Relaxed point defects in In8As7P (F-43m)

Each is one defect in a periodic cell, named by the atoms that it adds and removes. Nearby atoms may have rearranged, and its site needn't be the most stable one. Unless it was free, the lattice is the bulk crystal's, which may come from another functional.

One interstitial Si atom (As28In32P4Si, net moment 0.2 μB), relaxed in r2SCAN+rVV10 with the lattice free:
65
Lattice="0.0183 0.0183 -12.1657 12.1657 -0.0183 -0.0183 0.0183 -12.1657 0.0183" pbc="T T T"
P 12.049 -5.932 -12.048
P 6.24 -0.122 -12.048
In 1.516 -10.655 -10.705
In 4.585 -7.586 -10.679
In 10.633 -7.591 -10.666
In 7.618 -4.553 -10.669
In 4.58 -1.538 -10.666
In 7.671 -10.65 -10.616
In 1.521 -4.5 -10.616
In 10.654 -1.517 -10.65
As 12.141 -9.172 -9.186
As 6.089 -9.125 -9.161
As 3.046 -6.082 -9.161
As 2.999 -0.031 -9.186
As 9.204 -12.146 -9.084
As 9.138 -6.065 -9.149
As 0.026 -2.968 -9.084
As 6.106 -3.033 -9.149
In 4.566 -10.69 -7.689
In 1.481 -7.606 -7.689
In 7.622 -7.591 -7.654
In 4.58 -4.55 -7.654
In 10.654 -4.534 -7.633
In 7.637 -1.517 -7.633
In 10.802 -10.748 -7.486
In 1.423 -1.37 -7.486
As 3.096 -9.075 -6.228
P 6.24 -5.932 -6.238
As 9.101 -9.172 -6.147
As 12.138 -6.131 -6.149
As 2.999 -3.07 -6.147
As 9.185 -2.986 -6.096
As 6.041 -0.033 -6.149
P 0.226 -11.946 -5.878
In 4.72 -7.451 -4.955
In 10.783 -1.388 -4.699
In 7.564 -10.674 -4.605
In 10.58 -7.624 -4.64
In 1.498 -4.607 -4.605
In 7.653 -4.519 -4.601
In 4.548 -1.591 -4.64
In 2.112 -10.06 -3.991
As 9.108 -6.1 -3.075
As 6.071 -3.063 -3.075
As 12.122 -3.089 -3.122
As 9.083 -0.049 -3.122
As 5.992 -9.096 -3.028
As 12.041 -9.094 -3.026
As 3.076 -6.18 -3.028
As 3.078 -0.131 -3.026
Si 3.704 -8.468 -2.4
In 10.58 -10.708 -1.556
In 1.463 -1.591 -1.556
In 7.59 -7.604 -1.536
In 4.567 -4.582 -1.536
In 10.615 -4.568 -1.541
In 7.603 -1.556 -1.541
In 4.72 -11.023 -1.383
In 1.149 -7.451 -1.383
As 3.076 -9.096 -0.112
As 12.12 -0.052 -0.081
As 9.108 -9.143 -0.032
As 6.086 -6.086 -0.018
As 3.028 -3.063 -0.032
As 9.12 -3.052 -0.015
